Relaxed structures from a DFT study of Ir(cyclo[C(CH2)CHCHCHCH])(cod) adsorbed on Ir(111)

They can include metastable forms and reference structures, such as a clean host or a free molecule. Learned potentials proposed many of the starting structures, and made any amorphous part.

A slab (C14H18Ir151), relaxed in rev-vdW-DF2 with the first 100 atoms held:
183
Lattice="13.643 0 0 -6.8215 11.8152 0 0 0 30" pbc="T T F"
Ir 1.364 0.788 6
Ir 4.093 0.788 6
Ir 6.821 0.788 6
Ir 9.55 0.788 6
Ir 12.279 0.788 6
Ir 0 3.151 6
Ir 2.729 3.151 6
Ir 5.457 3.151 6
Ir 8.186 3.151 6
Ir 10.914 3.151 6
Ir -1.364 5.514 6
Ir 1.364 5.514 6
Ir 4.093 5.514 6
Ir 6.822 5.514 6
Ir 9.55 5.514 6
Ir -2.729 7.877 6
Ir 0 7.877 6
Ir 2.729 7.877 6
Ir 5.457 7.877 6
Ir 8.186 7.877 6
Ir -4.093 10.24 6
Ir -1.364 10.24 6
Ir 1.364 10.24 6
Ir 4.093 10.24 6
Ir 6.822 10.24 6
Ir 0 0 8.228
Ir 2.729 0 8.228
Ir 5.457 0 8.228
Ir 8.186 0 8.228
Ir 10.914 0 8.228
Ir -1.364 2.363 8.228
Ir 1.364 2.363 8.228
Ir 4.093 2.363 8.228
Ir 6.822 2.363 8.228
Ir 9.55 2.363 8.228
Ir -2.729 4.726 8.228
Ir 0 4.726 8.228
Ir 2.729 4.726 8.228
Ir 5.457 4.726 8.228
Ir 8.186 4.726 8.228
Ir -4.093 7.089 8.228
Ir -1.364 7.089 8.228
Ir 1.364 7.089 8.228
Ir 4.093 7.089 8.228
Ir 6.821 7.089 8.228
Ir -5.457 9.452 8.228
Ir -2.729 9.452 8.228
Ir 0 9.452 8.228
Ir 2.729 9.452 8.228
Ir 5.457 9.452 8.228
Ir 0 1.575 10.456
Ir 2.729 1.575 10.456
Ir 5.457 1.575 10.456
Ir 8.186 1.575 10.456
Ir 10.914 1.575 10.456
Ir -1.364 3.938 10.456
Ir 1.364 3.938 10.456
Ir 4.093 3.938 10.456
Ir 6.822 3.938 10.456
Ir 9.55 3.938 10.456
Ir -2.729 6.301 10.456
Ir 0 6.301 10.456
Ir 2.729 6.301 10.456
Ir 5.457 6.301 10.456
Ir 8.186 6.301 10.456
Ir -4.093 8.665 10.456
Ir -1.364 8.665 10.456
Ir 1.364 8.665 10.456
Ir 4.093 8.665 10.456
Ir 6.821 8.665 10.456
Ir -5.457 11.027 10.456
Ir -2.729 11.027 10.456
Ir 0 11.027 10.456
Ir 2.729 11.027 10.456
Ir 5.457 11.027 10.456
Ir 1.364 0.788 12.684
Ir 4.093 0.788 12.684
Ir 6.821 0.788 12.684
Ir 9.55 0.788 12.684
Ir 12.279 0.788 12.684
Ir 0 3.151 12.684
Ir 2.729 3.151 12.684
Ir 5.457 3.151 12.684
Ir 8.186 3.151 12.684
Ir 10.914 3.151 12.684
Ir -1.364 5.514 12.684
Ir 1.364 5.514 12.684
Ir 4.093 5.514 12.684
Ir 6.822 5.514 12.684
Ir 9.55 5.514 12.684
Ir -2.729 7.877 12.684
Ir 0 7.877 12.684
Ir 2.729 7.877 12.684
Ir 5.457 7.877 12.684
Ir 8.186 7.877 12.684
Ir -4.093 10.24 12.684
Ir -1.364 10.24 12.684
Ir 1.364 10.24 12.684
Ir 4.093 10.24 12.684
Ir 6.822 10.24 12.684
Ir 0 0.001 14.901
Ir 2.727 0.001 14.901
Ir 8.188 -0.001 14.896
Ir 10.919 0 14.895
Ir -1.355 2.371 14.908
Ir 1.368 2.385 14.921
Ir 4.082 2.358 14.889
Ir 6.822 2.363 14.896
Ir 9.559 2.366 14.895
Ir -2.715 4.733 14.932
Ir 0.009 4.728 14.938
Ir 2.717 4.724 14.927
Ir 5.445 4.723 14.914
Ir 8.193 4.727 14.897
Ir -4.077 7.078 14.924
Ir -1.364 7.077 14.937
Ir 1.339 7.069 14.92
Ir 4.084 7.082 14.907
Ir 6.819 7.082 14.907
Ir -5.453 9.444 14.896
Ir -2.725 9.444 14.895
Ir 0.003 9.445 14.897
Ir 2.728 9.447 14.892
Ir 5.459 9.448 14.895
Ir -1.365 11.812 14.894
Ir 0.007 1.534 17.073
Ir 2.737 1.552 17.081
Ir 5.459 1.571 17.07
Ir 8.188 1.569 17.082
Ir 10.902 1.555 17.078
Ir -1.362 3.887 17.112
Ir 4.13 3.909 17.099
Ir 6.827 3.934 17.088
Ir 9.518 3.915 17.078
Ir 5.472 6.301 17.083
Ir 8.178 6.295 17.087
Ir 2.736 6.373 17.109
Ir -4.097 8.682 17.079
Ir -1.365 8.716 17.076
Ir 1.378 8.694 17.078
Ir 4.098 8.685 17.079
Ir 6.822 8.67 17.084
Ir -5.459 11.014 17.084
Ir -2.73 11.029 17.087
Ir 0.003 11.039 17.084
Ir 2.728 11.034 17.081
Ir 5.456 11.017 17.084
Ir -2.76 6.327 17.174
Ir 0.046 6.35 17.19
Ir 1.368 3.879 17.332
C -0.994 4.125 19.167
C -1.187 5.59 19.234
C 0.488 3.894 19.328
Ir 3.097 5.058 19.274
C -2.489 6.227 19.297
C 0.116 6.232 19.351
H 4.961 7.066 19.417
H -1.688 3.5 19.744
H 6.317 3.838 19.696
H 10.362 5.588 19.706
H -2.492 7.236 19.723
H 4.273 2.605 19.788
H 0.756 2.96 19.833
H 0.168 7.243 19.77
C 1.058 5.168 19.89
C 4.627 6.331 20.164
C 4.316 3.546 20.348
H 2.863 7.534 20.404
H 6.713 5.981 20.469
C 5.71 4.068 20.594
C 3.363 6.624 20.759
C 5.758 5.585 20.851
H 1.031 5.188 20.993
H 2.373 3.151 21.129
C 3.202 3.864 21.156
H 6.175 3.506 21.427
H 5.737 5.804 21.931
C 3.015 6.204 22.168
H 1.952 6.425 22.35
C 3.293 4.707 22.422
H 4.288 4.574 22.874
H 3.574 6.832 22.886
H 2.574 4.321 23.16

A slab (C14H18Ir151), relaxed in rev-vdW-DF2 with the first 100 atoms held:
183
Lattice="13.643 0 0 -6.8215 11.8152 0 0 0 30" pbc="T T F"
Ir 1.364 0.788 6
Ir 4.093 0.788 6
Ir 6.821 0.788 6
Ir 9.55 0.788 6
Ir 12.279 0.788 6
Ir 0 3.151 6
Ir 2.729 3.151 6
Ir 5.457 3.151 6
Ir 8.186 3.151 6
Ir 10.914 3.151 6
Ir -1.364 5.514 6
Ir 1.364 5.514 6
Ir 4.093 5.514 6
Ir 6.822 5.514 6
Ir 9.55 5.514 6
Ir -2.729 7.877 6
Ir 0 7.877 6
Ir 2.729 7.877 6
Ir 5.457 7.877 6
Ir 8.186 7.877 6
Ir -4.093 10.24 6
Ir -1.364 10.24 6
Ir 1.364 10.24 6
Ir 4.093 10.24 6
Ir 6.822 10.24 6
Ir 0 0 8.228
Ir 2.729 0 8.228
Ir 5.457 0 8.228
Ir 8.186 0 8.228
Ir 10.914 0 8.228
Ir -1.364 2.363 8.228
Ir 1.364 2.363 8.228
Ir 4.093 2.363 8.228
Ir 6.822 2.363 8.228
Ir 9.55 2.363 8.228
Ir -2.729 4.726 8.228
Ir 0 4.726 8.228
Ir 2.729 4.726 8.228
Ir 5.457 4.726 8.228
Ir 8.186 4.726 8.228
Ir -4.093 7.089 8.228
Ir -1.364 7.089 8.228
Ir 1.364 7.089 8.228
Ir 4.093 7.089 8.228
Ir 6.821 7.089 8.228
Ir -5.457 9.452 8.228
Ir -2.729 9.452 8.228
Ir 0 9.452 8.228
Ir 2.729 9.452 8.228
Ir 5.457 9.452 8.228
Ir 0 1.575 10.456
Ir 2.729 1.575 10.456
Ir 5.457 1.575 10.456
Ir 8.186 1.575 10.456
Ir 10.914 1.575 10.456
Ir -1.364 3.938 10.456
Ir 1.364 3.938 10.456
Ir 4.093 3.938 10.456
Ir 6.822 3.938 10.456
Ir 9.55 3.938 10.456
Ir -2.729 6.301 10.456
Ir 0 6.301 10.456
Ir 2.729 6.301 10.456
Ir 5.457 6.301 10.456
Ir 8.186 6.301 10.456
Ir -4.093 8.665 10.456
Ir -1.364 8.665 10.456
Ir 1.364 8.665 10.456
Ir 4.093 8.665 10.456
Ir 6.821 8.665 10.456
Ir -5.457 11.027 10.456
Ir -2.729 11.027 10.456
Ir 0 11.027 10.456
Ir 2.729 11.027 10.456
Ir 5.457 11.027 10.456
Ir 1.364 0.788 12.684
Ir 4.093 0.788 12.684
Ir 6.821 0.788 12.684
Ir 9.55 0.788 12.684
Ir 12.279 0.788 12.684
Ir 0 3.151 12.684
Ir 2.729 3.151 12.684
Ir 5.457 3.151 12.684
Ir 8.186 3.151 12.684
Ir 10.914 3.151 12.684
Ir -1.364 5.514 12.684
Ir 1.364 5.514 12.684
Ir 4.093 5.514 12.684
Ir 6.822 5.514 12.684
Ir 9.55 5.514 12.684
Ir -2.729 7.877 12.684
Ir 0 7.877 12.684
Ir 2.729 7.877 12.684
Ir 5.457 7.877 12.684
Ir 8.186 7.877 12.684
Ir -4.093 10.24 12.684
Ir -1.364 10.24 12.684
Ir 1.364 10.24 12.684
Ir 4.093 10.24 12.684
Ir 6.822 10.24 12.684
Ir 0.004 0.004 14.9
Ir 2.729 0.009 14.913
Ir 5.453 0.01 14.908
Ir 8.185 0.003 14.894
Ir 10.918 0.003 14.903
Ir 1.375 2.344 14.914
Ir -1.354 2.382 14.922
Ir 4.087 2.363 14.92
Ir 6.811 2.363 14.909
Ir 9.556 2.368 14.894
Ir -2.706 4.717 14.913
Ir -0.002 4.712 14.912
Ir 2.734 4.715 14.922
Ir 5.432 4.714 14.93
Ir 8.182 4.729 14.901
Ir -4.09 7.087 14.902
Ir -1.362 7.082 14.891
Ir 1.362 7.077 14.915
Ir 4.089 7.077 14.899
Ir 6.816 7.084 14.898
Ir 2.729 9.448 14.898
Ir 5.455 9.45 14.899
Ir -5.458 9.453 14.895
Ir -2.728 9.46 14.903
Ir 0.002 9.453 14.894
Ir -0.021 1.547 17.079
Ir 5.509 1.583 17.135
Ir 8.205 1.572 17.075
Ir 10.908 1.569 17.081
Ir 1.362 3.926 17.059
Ir 9.545 3.942 17.067
Ir 6.863 3.964 17.065
Ir -2.739 6.322 17.077
Ir -0.015 6.331 17.097
Ir 2.722 6.33 17.1
Ir 5.458 6.328 17.088
Ir 8.178 6.317 17.081
Ir -4.102 8.665 17.083
Ir -1.362 8.674 17.072
Ir 1.365 8.674 17.091
Ir 4.089 8.671 17.084
Ir 6.816 8.663 17.086
Ir -5.482 11.006 17.084
Ir -2.726 10.979 17.067
Ir 0.015 11.021 17.075
Ir 2.726 11.025 17.084
Ir 5.45 11.02 17.085
Ir 2.706 1.549 17.233
Ir 4.099 3.965 17.266
Ir -1.397 3.96 17.363
C 5.089 1.935 19.184
C 3.824 1.174 19.25
C 2.713 2.075 19.325
C 4.684 3.379 19.282
Ir 0.594 4.96 19.26
H -2.535 6.476 19.256
H 11.303 2.586 19.424
C 3.248 3.463 19.416
C -1.795 3.557 19.465
H 3.783 0.13 19.568
H -0.019 2.421 19.575
H 5.349 4.118 19.734
H 5.933 1.59 19.791
H 1.769 1.81 19.799
H 9.956 4.532 19.81
H -0.476 7.34 20.017
C -0.434 3.336 20.051
C 2.482 4.518 20.125
C 10.981 4.554 20.224
H 3.058 5.453 20.207
C -2.187 6.008 20.22
C -0.715 6.32 20.346
H -2.738 6.583 20.991
H 2.274 4.144 21.144
H 10.89 4.183 21.262
C 0.188 5.732 21.272
C -0.285 3.254 21.574
H 1.025 6.359 21.594
H 0.653 2.717 21.788
H -1.094 2.627 21.995
C -0.236 4.641 22.246
H -1.219 4.901 22.674
H 0.464 4.616 23.093

A slab (C14H18Ir151), relaxed in rev-vdW-DF2 with the first 100 atoms held:
183
Lattice="13.643 0 0 -6.8215 11.8152 0 0 0 30" pbc="T T F"
Ir 1.364 0.788 6
Ir 4.093 0.788 6
Ir 6.821 0.788 6
Ir 9.55 0.788 6
Ir 12.279 0.788 6
Ir 0 3.151 6
Ir 2.729 3.151 6
Ir 5.457 3.151 6
Ir 8.186 3.151 6
Ir 10.914 3.151 6
Ir -1.364 5.514 6
Ir 1.364 5.514 6
Ir 4.093 5.514 6
Ir 6.822 5.514 6
Ir 9.55 5.514 6
Ir -2.729 7.877 6
Ir 0 7.877 6
Ir 2.729 7.877 6
Ir 5.457 7.877 6
Ir 8.186 7.877 6
Ir -4.093 10.24 6
Ir -1.364 10.24 6
Ir 1.364 10.24 6
Ir 4.093 10.24 6
Ir 6.822 10.24 6
Ir 0 0 8.228
Ir 2.729 0 8.228
Ir 5.457 0 8.228
Ir 8.186 0 8.228
Ir 10.914 0 8.228
Ir -1.364 2.363 8.228
Ir 1.364 2.363 8.228
Ir 4.093 2.363 8.228
Ir 6.822 2.363 8.228
Ir 9.55 2.363 8.228
Ir -2.729 4.726 8.228
Ir 0 4.726 8.228
Ir 2.729 4.726 8.228
Ir 5.457 4.726 8.228
Ir 8.186 4.726 8.228
Ir -4.093 7.089 8.228
Ir -1.364 7.089 8.228
Ir 1.364 7.089 8.228
Ir 4.093 7.089 8.228
Ir 6.821 7.089 8.228
Ir -5.457 9.452 8.228
Ir -2.729 9.452 8.228
Ir 0 9.452 8.228
Ir 2.729 9.452 8.228
Ir 5.457 9.452 8.228
Ir 0 1.575 10.456
Ir 2.729 1.575 10.456
Ir 5.457 1.575 10.456
Ir 8.186 1.575 10.456
Ir 10.914 1.575 10.456
Ir -1.364 3.938 10.456
Ir 1.364 3.938 10.456
Ir 4.093 3.938 10.456
Ir 6.822 3.938 10.456
Ir 9.55 3.938 10.456
Ir -2.729 6.301 10.456
Ir 0 6.301 10.456
Ir 2.729 6.301 10.456
Ir 5.457 6.301 10.456
Ir 8.186 6.301 10.456
Ir -4.093 8.665 10.456
Ir -1.364 8.665 10.456
Ir 1.364 8.665 10.456
Ir 4.093 8.665 10.456
Ir 6.821 8.665 10.456
Ir -5.457 11.027 10.456
Ir -2.729 11.027 10.456
Ir 0 11.027 10.456
Ir 2.729 11.027 10.456
Ir 5.457 11.027 10.456
Ir 1.364 0.788 12.684
Ir 4.093 0.788 12.684
Ir 6.821 0.788 12.684
Ir 9.55 0.788 12.684
Ir 12.279 0.788 12.684
Ir 0 3.151 12.684
Ir 2.729 3.151 12.684
Ir 5.457 3.151 12.684
Ir 8.186 3.151 12.684
Ir 10.914 3.151 12.684
Ir -1.364 5.514 12.684
Ir 1.364 5.514 12.684
Ir 4.093 5.514 12.684
Ir 6.822 5.514 12.684
Ir 9.55 5.514 12.684
Ir -2.729 7.877 12.684
Ir 0 7.877 12.684
Ir 2.729 7.877 12.684
Ir 5.457 7.877 12.684
Ir 8.186 7.877 12.684
Ir -4.093 10.24 12.684
Ir -1.364 10.24 12.684
Ir 1.364 10.24 12.684
Ir 4.093 10.24 12.684
Ir 6.822 10.24 12.684
Ir -1.364 2.366 14.897
Ir 1.363 2.365 14.9
Ir 4.091 2.362 14.894
Ir 6.823 2.362 14.896
Ir 9.554 2.363 14.898
Ir -2.717 4.739 14.912
Ir -0.001 4.745 14.925
Ir 2.726 4.716 14.878
Ir 5.456 4.732 14.903
Ir 8.193 4.729 14.898
Ir -4.076 7.085 14.918
Ir -1.356 7.092 14.938
Ir 4.076 7.087 14.911
Ir 6.819 7.088 14.902
Ir -5.455 9.449 14.896
Ir -2.719 9.446 14.912
Ir 0.013 9.441 14.912
Ir 2.719 9.441 14.927
Ir 5.457 9.448 14.892
Ir -6.82 11.812 14.894
Ir -4.091 11.811 14.894
Ir -1.361 11.81 14.903
Ir 1.369 11.808 14.898
Ir 4.091 11.809 14.899
Ir 1.354 7.098 14.962
Ir 0 1.563 17.081
Ir 2.73 1.57 17.085
Ir 5.455 1.581 17.083
Ir 8.187 1.586 17.085
Ir 10.916 1.573 17.087
Ir -1.368 3.894 17.073
Ir 1.382 3.916 17.074
Ir 4.095 3.932 17.073
Ir 6.821 3.938 17.081
Ir 9.539 3.923 17.081
Ir 2.727 6.25 17.121
Ir 5.467 6.307 17.093
Ir 8.173 6.3 17.082
Ir -4.116 8.681 17.072
Ir -1.361 8.711 17.11
Ir 4.108 8.7 17.104
Ir 6.825 8.669 17.078
Ir -5.457 11.031 17.084
Ir -2.742 11.045 17.077
Ir 5.464 11.032 17.076
Ir 0.009 11.07 17.073
Ir 2.729 11.053 17.09
Ir -2.763 6.276 17.17
Ir 0.019 6.259 17.227
Ir 1.387 8.705 17.33
C -1.117 6.965 19.237
C -0.961 8.438 19.159
C -2.425 6.324 19.281
Ir 3.155 7.487 19.296
C 0.511 8.703 19.323
C 0.188 6.356 19.398
H 4.884 9.597 19.606
H 4.46 5.115 19.688
H -2.426 5.308 19.692
H -3.207 6.954 19.724
H -1.666 9.045 19.743
H 0.273 5.346 19.808
H 6.446 6.437 19.781
H 0.764 9.646 19.818
C 1.11 7.45 19.899
C 4.429 6.023 20.304
C 4.588 8.84 20.34
C 5.781 6.597 20.648
H 6.684 8.563 20.64
H 2.756 9.9 20.596
C 3.318 9.018 20.924
H 2.49 5.459 20.986
H 1.088 7.447 21.001
C 5.746 8.101 20.988
C 3.268 6.221 21.091
H 6.219 6.013 21.482
H 5.707 8.254 22.079
C 2.949 8.47 22.281
C 3.28 6.969 22.419
H 1.874 8.638 22.453
H 4.267 6.84 22.89
H 2.558 6.496 23.102
H 3.465 9.052 23.068
